Relaxed surfaces of NiPt2Al (I4/mmm)

Miller indices refer to the conventional cell with roughly a = 3.9 Å, c = 7.0 Å. A slab's termination, or an adsorbate's site, needn't be the most stable one. Unless it was free, the lattice is the bulk crystal's, which may come from another functional.

A (112) slab (8 Al, 8 Ni and 16 Pt atoms), relaxed in RPBE with the first 16 atoms held:
32
Lattice="4.5467 0 0 0 11.2909 0 0 0 20.8603" pbc="T T F"
Ni 0.179 5.644 5.812
Ni 0.179 11.29 5.812
Pt 2.474 1.388 5.916
Al 0.162 2.821 5.879
Pt 2.475 4.252 5.912
Pt 2.474 7.034 5.916
Al 0.162 8.467 5.879
Pt 2.475 9.897 5.912
Pt 0.519 1.411 8.073
Ni 2.792 2.82 8.073
Pt 0.519 4.234 8.073
Al 2.792 5.643 8.073
Pt 0.519 7.057 8.073
Ni 2.792 8.466 8.073
Pt 0.519 9.88 8.073
Al 2.792 11.289 8.073
Ni 1.062 -0.001 10.274
Pt 3.337 1.419 10.281
Al 1.062 2.824 10.254
Pt 3.34 4.225 10.286
Ni 1.062 5.644 10.274
Pt 3.337 7.064 10.281
Al 1.062 8.47 10.254
Pt 3.34 9.87 10.286
Pt 1.361 1.437 12.424
Pt 1.361 4.214 12.43
Pt 1.361 7.082 12.424
Pt 1.361 9.859 12.43
Al 3.671 0.002 12.475
Ni 3.655 2.823 12.547
Al 3.671 5.647 12.475
Ni 3.655 8.468 12.547

A (112) slab with O added as an adsorbate (16 Al, 16 Ni, 1 O and 32 Pt atoms), relaxed in RPBE with the first 32 atoms held:
65
Lattice="9.0935 0 0 0 11.2909 0 0 0 20.8603" pbc="T T F"
Ni 0.179 5.644 5.812
Ni 4.726 5.644 5.812
Ni 0.179 11.29 5.812
Ni 4.726 11.29 5.812
Pt 2.474 1.388 5.916
Pt 7.021 1.388 5.916
Al 0.162 2.821 5.879
Al 4.709 2.821 5.879
Pt 2.475 4.252 5.912
Pt 7.021 4.252 5.912
Pt 2.474 7.034 5.916
Pt 7.021 7.034 5.916
Al 0.162 8.467 5.879
Al 4.709 8.467 5.879
Pt 2.475 9.897 5.912
Pt 7.021 9.897 5.912
Pt 0.519 1.411 8.073
Pt 5.065 1.411 8.073
Ni 2.792 2.82 8.073
Ni 7.339 2.82 8.073
Pt 0.519 4.234 8.073
Pt 5.065 4.234 8.073
Al 2.792 5.643 8.073
Al 7.339 5.643 8.073
Pt 0.519 7.057 8.073
Pt 5.065 7.057 8.073
Ni 2.792 8.466 8.073
Ni 7.339 8.466 8.073
Pt 0.519 9.88 8.073
Pt 5.065 9.88 8.073
Al 2.792 11.289 8.073
Al 7.339 11.289 8.073
Al 1.088 2.809 10.226
Al 1.085 8.473 10.238
Al 5.628 8.489 10.229
Ni 5.624 11.277 10.247
Ni 1.09 0.018 10.258
Pt 7.889 1.417 10.273
Pt 3.393 1.455 10.332
Al 5.628 2.858 10.252
Pt 7.897 4.219 10.326
Pt 3.337 4.258 10.304
Ni 5.622 5.627 10.269
Ni 1.079 5.668 10.251
Pt 3.37 7.072 10.316
Pt 7.896 7.072 10.272
Pt 3.343 9.884 10.277
Pt 7.911 9.874 10.296
Pt 1.372 1.43 12.412
Pt 5.881 1.409 12.384
Pt 1.25 4.213 12.368
Pt 1.331 7.098 12.421
Pt 5.89 7.119 12.378
Pt 1.336 9.863 12.411
Pt 5.886 9.865 12.418
Al 8.201 0.012 12.482
Pt 6.084 4.243 12.458
Al 8.212 5.706 12.475
Al 3.641 11.272 12.482
Ni 8.202 2.714 12.565
Ni 3.603 2.861 12.638
Al 3.562 5.723 12.587
Ni 3.63 8.493 12.558
Ni 8.178 8.486 12.56
O 4.264 4.366 13.582

A (112) slab with CO added as an adsorbate (16 Al, 1 C, 16 Ni, 1 O and 32 Pt atoms, net moment 0.6 μB), relaxed in RPBE with the first 32 atoms held:
66
Lattice="9.0935 0 0 0 11.2909 0 0 0 20.8603" pbc="T T F"
Ni 0.179 5.644 5.812
Ni 4.726 5.644 5.812
Ni 0.179 11.29 5.812
Ni 4.726 11.29 5.812
Pt 2.474 1.388 5.916
Pt 7.021 1.388 5.916
Al 0.162 2.821 5.879
Al 4.709 2.821 5.879
Pt 2.475 4.252 5.912
Pt 7.021 4.252 5.912
Pt 2.474 7.034 5.916
Pt 7.021 7.034 5.916
Al 0.162 8.467 5.879
Al 4.709 8.467 5.879
Pt 2.475 9.897 5.912
Pt 7.021 9.897 5.912
Pt 0.519 1.411 8.073
Pt 5.065 1.411 8.073
Ni 2.792 2.82 8.073
Ni 7.339 2.82 8.073
Pt 0.519 4.234 8.073
Pt 5.065 4.234 8.073
Al 2.792 5.643 8.073
Al 7.339 5.643 8.073
Pt 0.519 7.057 8.073
Pt 5.065 7.057 8.073
Ni 2.792 8.466 8.073
Ni 7.339 8.466 8.073
Pt 0.519 9.88 8.073
Pt 5.065 9.88 8.073
Al 2.792 11.289 8.073
Al 7.339 11.289 8.073
Al 5.607 8.469 10.249
Ni 1.06 0.006 10.271
Ni 5.599 0.003 10.276
Pt 3.342 1.419 10.287
Pt 7.861 1.416 10.297
Al 1.053 2.824 10.258
Al 5.606 2.822 10.271
Pt 3.344 4.224 10.292
Pt 7.861 4.228 10.299
Ni 1.059 5.638 10.27
Ni 5.598 5.643 10.275
Pt 3.327 7.067 10.269
Pt 7.881 7.065 10.282
Al 1.05 8.471 10.25
Pt 3.332 9.868 10.273
Pt 7.881 9.871 10.285
Pt 1.383 1.434 12.422
Pt 1.385 4.217 12.425
Pt 1.356 7.086 12.418
Pt 5.913 7.086 12.423
Pt 1.358 9.856 12.423
Pt 5.911 9.853 12.426
Pt 5.926 1.413 12.5
Ni 8.245 2.824 12.538
Pt 5.923 4.232 12.497
Al 3.662 5.687 12.451
Al 8.235 5.652 12.476
Ni 3.657 8.468 12.533
Ni 8.199 8.47 12.55
Al 3.662 11.253 12.451
Al 8.235 11.285 12.476
Ni 3.669 2.821 12.641
C 5.1 2.822 13.931
O 5.145 2.823 15.121

A (112) slab with CO added as an adsorbate (16 Al, 1 C, 16 Ni, 1 O and 32 Pt atoms, net moment 1 μB), relaxed in RPBE with the first 32 atoms held:
66
Lattice="9.0935 0 0 0 11.2909 0 0 0 20.8603" pbc="T T F"
Ni 0.179 5.644 5.812
Ni 4.726 5.644 5.812
Ni 0.179 11.29 5.812
Ni 4.726 11.29 5.812
Pt 2.474 1.388 5.916
Pt 7.021 1.388 5.916
Al 0.162 2.821 5.879
Al 4.709 2.821 5.879
Pt 2.475 4.252 5.912
Pt 7.021 4.252 5.912
Pt 2.474 7.034 5.916
Pt 7.021 7.034 5.916
Al 0.162 8.467 5.879
Al 4.709 8.467 5.879
Pt 2.475 9.897 5.912
Pt 7.021 9.897 5.912
Pt 0.519 1.411 8.073
Pt 5.065 1.411 8.073
Ni 2.792 2.82 8.073
Ni 7.339 2.82 8.073
Pt 0.519 4.234 8.073
Pt 5.065 4.234 8.073
Al 2.792 5.643 8.073
Al 7.339 5.643 8.073
Pt 0.519 7.057 8.073
Pt 5.065 7.057 8.073
Ni 2.792 8.466 8.073
Ni 7.339 8.466 8.073
Pt 0.519 9.88 8.073
Pt 5.065 9.88 8.073
Al 2.792 11.289 8.073
Al 7.339 11.289 8.073
Ni 1.093 0.007 10.248
Al 1.099 2.824 10.233
Al 5.641 2.823 10.226
Ni 1.093 5.637 10.247
Ni 5.625 5.655 10.245
Al 1.079 8.471 10.234
Al 5.634 8.47 10.235
Ni 5.625 11.28 10.246
Pt 7.906 1.42 10.296
Pt 7.907 4.225 10.3
Pt 3.348 7.065 10.277
Pt 7.904 7.067 10.296
Pt 3.35 9.87 10.282
Pt 7.906 9.869 10.301
Pt 3.375 1.431 10.356
Pt 3.377 4.212 10.36
Pt 1.252 1.422 12.398
Pt 5.856 1.415 12.386
Pt 1.254 4.229 12.4
Pt 5.853 4.234 12.386
Pt 1.29 7.085 12.402
Pt 5.838 7.089 12.409
Pt 1.292 9.857 12.407
Pt 5.836 9.852 12.413
Al 3.587 5.686 12.474
Al 8.128 5.65 12.49
Al 3.587 11.256 12.475
Al 8.128 11.288 12.49
Ni 8.112 2.825 12.572
Ni 3.577 8.468 12.551
Ni 8.126 8.47 12.571
Ni 3.548 2.824 12.761
C 3.675 2.822 14.509
O 3.739 2.82 15.664

A (112) slab (16 Al, 16 Ni and 32 Pt atoms), relaxed in RPBE with the first 32 atoms held:
64
Lattice="9.0935 0 0 0 11.2909 0 0 0 20.8603" pbc="T T F"
Ni 0.179 5.644 5.812
Ni 4.726 5.644 5.812
Ni 0.179 11.29 5.812
Ni 4.726 11.29 5.812
Pt 2.474 1.388 5.916
Pt 7.021 1.388 5.916
Al 0.162 2.821 5.879
Al 4.709 2.821 5.879
Pt 2.475 4.252 5.912
Pt 7.021 4.252 5.912
Pt 2.474 7.034 5.916
Pt 7.021 7.034 5.916
Al 0.162 8.467 5.879
Al 4.709 8.467 5.879
Pt 2.475 9.897 5.912
Pt 7.021 9.897 5.912
Pt 0.519 1.411 8.073
Pt 5.065 1.411 8.073
Ni 2.792 2.82 8.073
Ni 7.339 2.82 8.073
Pt 0.519 4.234 8.073
Pt 5.065 4.234 8.073
Al 2.792 5.643 8.073
Al 7.339 5.643 8.073
Pt 0.519 7.057 8.073
Pt 5.065 7.057 8.073
Ni 2.792 8.466 8.073
Ni 7.339 8.466 8.073
Pt 0.519 9.88 8.073
Pt 5.065 9.88 8.073
Al 2.792 11.289 8.073
Al 7.339 11.289 8.073
Ni 1.063 0.001 10.271
Pt 3.338 1.42 10.284
Pt 7.883 1.42 10.283
Al 1.063 2.825 10.254
Al 5.609 2.825 10.253
Pt 3.341 4.225 10.289
Pt 7.886 4.225 10.287
Ni 1.064 5.643 10.271
Ni 5.61 5.646 10.271
Pt 3.337 7.065 10.283
Pt 7.885 7.065 10.284
Al 1.063 8.47 10.254
Al 5.61 8.47 10.254
Pt 3.34 9.87 10.288
Pt 7.887 9.87 10.288
Ni 5.61 11.29 10.271
Pt 1.352 1.437 12.423
Pt 5.899 1.437 12.421
Pt 1.352 4.214 12.428
Pt 5.899 4.214 12.426
Pt 1.352 7.082 12.422
Pt 5.899 7.082 12.422
Pt 1.352 9.86 12.427
Pt 5.898 9.86 12.427
Al 3.661 0.001 12.476
Al 8.208 0.001 12.476
Ni 8.192 2.824 12.548
Al 3.661 5.649 12.476
Al 8.208 5.647 12.476
Ni 3.646 8.469 12.549
Ni 8.192 8.469 12.55
Ni 3.645 2.823 12.55
